Relaxed structures from a DFT study of the Σ13 (31-40)[0001] symmetric tilt grain boundary in hcp Re

They can include metastable forms and reference structures, such as a clean host or a free molecule. Learned potentials proposed many of the starting structures, and made any amorphous part.

The cleaved cell (Re150), relaxed in r2SCAN:
150
Lattice="8.9239 0 0 4.462 9.9451 0 0 0 38.4897" pbc="T T F"
Re 3.332 3.912 6.615
Re 5.708 2.753 7.138
Re 9.879 2.753 7.138
Re 3.332 6.677 7.197
Re 5.418 5.178 7.636
Re 10.169 5.178 7.636
Re 7.794 9.222 7.915
Re 12.256 9.293 7.895
Re 5.543 7.823 8.241
Re 10.044 7.823 8.241
Re 3.332 2.095 8.27
Re 7.794 2.005 8.378
Re 1.147 0.455 8.77
Re 5.517 0.455 8.77
Re 7.794 4.631 8.886
Re 3.332 4.748 9.114
Re 5.476 3.171 9.577
Re 10.111 3.171 9.577
Re 3.332 7.398 9.738
Re 7.794 7.408 9.685
Re 5.589 5.881 10.206
Re 9.999 5.881 10.206
Re 3.332 0.121 10.389
Re 7.794 0.122 10.412
Re 5.56 8.575 10.839
Re 10.028 8.575 10.839
Re 7.794 2.828 11.014
Re 3.332 2.793 11.088
Re 1.062 1.273 11.506
Re 5.602 1.273 11.506
Re 7.794 5.486 11.689
Re 3.332 5.491 11.757
Re 5.589 3.957 12.207
Re 9.999 3.957 12.207
Re 7.794 8.162 12.353
Re 12.256 8.186 12.425
Re 5.549 6.648 12.841
Re 10.039 6.648 12.841
Re 3.332 0.9 13.068
Re 7.794 0.914 13.067
Re 5.574 9.307 13.508
Re 10.014 9.307 13.508
Re 3.332 3.579 13.716
Re 7.794 3.58 13.698
Re 1.153 2.031 14.179
Re 5.511 2.031 14.179
Re 7.794 6.248 14.332
Re 3.332 6.314 14.401
Re 5.582 4.746 14.785
Re 10.005 4.746 14.785
Re 7.794 8.926 14.978
Re 12.256 8.919 15.12
Re 7.794 1.688 15.647
Re 5.56 7.388 15.572
Re 10.027 7.388 15.572
Re 3.332 1.648 15.756
Re 1.021 0.121 16.132
Re 5.642 0.121 16.132
Re 3.332 4.372 16.243
Re 7.794 4.247 16.376
Re 5.59 2.862 16.814
Re 9.997 2.862 16.814
Re 7.794 6.737 17.003
Re 3.332 6.984 17.095
Re 5.56 5.451 17.473
Re 10.027 5.451 17.473
Re 7.794 9.204 17.474
Re 12.256 9.862 17.765
Re 5.527 8.249 18.328
Re 10.061 8.249 18.328
Re 1.994 1.154 18.412
Re 4.67 1.154 18.412
Re 7.794 2.346 18.427
Re 3.332 3.699 18.642
Re 7.794 7.313 19.633
Re 4.612 5.876 19.701
Re 10.976 5.876 19.701
Re 12.256 8.242 19.735
Re 5.678 3.333 19.761
Re 9.91 3.333 19.761
Re 7.794 4.849 20.053
Re 0.819 0.484 20.458
Re 5.845 0.484 20.458
Re 3.332 1.986 20.799
Re 7.794 2.155 21.078
Re 5.695 7.897 21.136
Re 9.893 7.897 21.136
Re 7.794 9.472 21.561
Re 5.665 5.162 21.888
Re 9.923 5.162 21.888
Re 12.256 9.432 21.891
Re 3.332 6.672 22.201
Re 7.794 6.696 22.308
Re 1.226 2.498 22.372
Re 5.437 2.498 22.372
Re 7.794 4.021 22.9
Re 3.332 4.108 22.88
Re 5.632 9.794 23.173
Re 9.955 9.794 23.173
Re 3.332 1.4 23.583
Re 7.794 1.402 23.65
Re 5.502 7.097 23.801
Re 10.086 7.097 23.801
Re 7.794 8.62 24.216
Re 12.256 8.601 24.325
Re 5.551 4.408 24.485
Re 10.037 4.408 24.485
Re 3.332 5.94 24.891
Re 7.794 5.943 24.909
Re 1.058 1.748 25.115
Re 5.606 1.748 25.115
Re 3.332 3.275 25.552
Re 7.794 3.3 25.586
Re 5.575 9.004 25.792
Re 10.012 9.004 25.792
Re 3.332 0.599 26.199
Re 7.794 0.595 26.267
Re 5.591 6.321 26.479
Re 9.996 6.321 26.479
Re 7.794 7.848 26.868
Re 12.256 7.833 26.918
Re 5.547 3.66 27.131
Re 10.04 3.66 27.131
Re 3.332 5.176 27.607
Re 7.794 5.165 27.587
Re 1.128 0.984 27.787
Re 5.535 0.984 27.787
Re 3.332 2.504 28.214
Re 7.794 2.473 28.223
Re 5.537 8.228 28.466
Re 10.05 8.228 28.466
Re 7.794 9.808 28.88
Re 12.256 9.758 28.896
Re 5.556 5.508 29.208
Re 10.032 5.508 29.208
Re 7.794 7.148 29.482
Re 3.332 7.158 29.689
Re 5.549 2.854 29.782
Re 10.038 2.854 29.782
Re 3.332 4.414 30.092
Re 7.794 4.45 30.239
Re 1.052 0.218 30.404
Re 5.612 0.218 30.404
Re 3.332 1.718 30.747
Re 7.794 1.754 30.725
Re 5.686 7.586 31.031
Re 9.902 7.586 31.031
Re 12.256 8.897 31.416
Re 7.794 9.049 31.386
Re 7.794 6.305 31.874

The cleaved cell (Re150), relaxed in r2SCAN:
150
Lattice="8.9239 0 0 4.462 9.9451 0 0 0 38.4897" pbc="T T F"
Re 0.894 1.984 7.032
Re 2.688 4.067 7.048
Re 5.544 2.749 7.132
Re 9.095 4.366 7.116
Re 3.299 6.548 7.362
Re 7.802 6.543 7.372
Re 5.535 5.174 7.56
Re 7.763 9.306 7.93
Re 12.331 9.344 7.906
Re 10.039 7.832 8.245
Re 3.459 2.004 8.321
Re 7.7 2.07 8.322
Re 5.547 7.762 8.301
Re 5.58 0.416 8.838
Re 1.128 0.401 8.909
Re 7.721 4.703 9.2
Re 3.444 4.718 9.283
Re 10.11 3.265 9.424
Re 5.544 3.202 9.628
Re 7.835 7.397 9.832
Re 12.228 7.405 9.822
Re 10.004 5.849 10.227
Re 5.604 5.905 10.257
Re 3.371 0.108 10.443
Re 7.775 0.123 10.415
Re 5.557 8.545 10.941
Re 10.041 8.556 10.899
Re 3.3 2.772 11.125
Re 7.844 2.791 11.1
Re 1.101 1.288 11.528
Re 5.596 1.27 11.55
Re 3.328 5.509 11.836
Re 7.815 5.492 11.82
Re 10.028 3.93 12.207
Re 5.583 3.957 12.251
Re 7.79 8.175 12.444
Re 12.279 8.199 12.48
Re 10.043 6.642 12.878
Re 5.563 6.651 12.926
Re 3.353 0.907 13.121
Re 7.806 0.907 13.11
Re 5.582 9.325 13.578
Re 10.029 9.309 13.561
Re 3.359 3.577 13.759
Re 7.789 3.574 13.761
Re 1.158 2.039 14.217
Re 5.535 2.036 14.234
Re 7.817 6.252 14.416
Re 3.334 6.313 14.461
Re 5.591 4.744 14.85
Re 10.02 4.745 14.822
Re 7.813 8.934 15.044
Re 12.259 8.927 15.179
Re 5.555 7.393 15.633
Re 10.046 7.389 15.634
Re 7.812 1.691 15.703
Re 3.337 1.656 15.801
Re 1.038 0.127 16.19
Re 5.65 0.125 16.189
Re 3.341 4.374 16.296
Re 7.811 4.25 16.43
Re 5.603 2.868 16.867
Re 10.014 2.871 16.863
Re 7.798 6.747 17.063
Re 3.351 6.984 17.152
Re 5.577 5.454 17.537
Re 10.031 5.46 17.526
Re 7.803 9.215 17.54
Re 12.267 9.869 17.823
Re 5.537 8.253 18.39
Re 10.072 8.255 18.383
Re 2.002 1.168 18.467
Re 4.678 1.166 18.467
Re 7.807 2.353 18.485
Re 3.34 3.712 18.698
Re 7.809 7.319 19.692
Re 5.69 3.342 19.816
Re 9.918 3.343 19.819
Re 4.62 5.884 19.761
Re 10.985 5.886 19.753
Re 12.266 8.252 19.794
Re 7.806 4.855 20.133
Re 0.833 0.494 20.514
Re 5.857 0.495 20.51
Re 3.345 1.992 20.854
Re 7.805 2.161 21.135
Re 5.712 7.909 21.192
Re 9.902 7.909 21.193
Re 7.807 9.478 21.623
Re 5.673 5.172 21.946
Re 9.943 5.173 21.946
Re 12.268 9.447 21.946
Re 3.346 6.687 22.262
Re 1.241 2.509 22.428
Re 5.449 2.509 22.427
Re 7.808 6.709 22.378
Re 3.345 4.117 22.94
Re 7.808 4.039 22.956
Re 5.639 9.803 23.231
Re 9.976 9.803 23.231
Re 3.345 1.41 23.642
Re 7.808 1.424 23.704
Re 5.515 7.11 23.859
Re 10.101 7.109 23.859
Re 7.808 8.637 24.275
Re 12.27 8.617 24.384
Re 5.586 4.42 24.541
Re 10.03 4.421 24.541
Re 3.346 5.955 24.952
Re 7.808 5.968 24.974
Re 1.083 1.757 25.168
Re 5.609 1.757 25.169
Re 3.346 3.29 25.603
Re 7.808 3.315 25.652
Re 5.607 9.015 25.846
Re 10.01 9.015 25.846
Re 3.346 0.613 26.266
Re 7.808 0.608 26.305
Re 5.586 6.337 26.54
Re 10.031 6.338 26.54
Re 7.808 7.86 26.966
Re 12.27 7.851 26.973
Re 5.553 3.678 27.177
Re 10.063 3.677 27.177
Re 3.346 5.176 27.644
Re 7.808 5.18 27.651
Re 1.117 0.996 27.843
Re 5.576 0.997 27.843
Re 3.346 2.502 28.282
Re 7.808 2.514 28.29
Re 5.566 8.246 28.537
Re 10.05 8.246 28.537
Re 7.808 9.789 28.941
Re 12.27 9.798 28.948
Re 5.581 5.515 29.265
Re 10.035 5.515 29.265
Re 3.346 7.162 29.714
Re 7.808 7.157 29.707
Re 5.584 2.882 29.814
Re 10.032 2.882 29.814
Re 3.346 4.433 30.144
Re 7.808 4.43 30.158
Re 1.118 0.261 30.474
Re 5.574 0.261 30.474
Re 3.346 1.741 30.797
Re 7.808 1.734 30.811
Re 5.581 7.693 31.058
Re 10.034 7.693 31.058
Re 7.807 8.968 31.454
Re 12.27 8.963 31.457
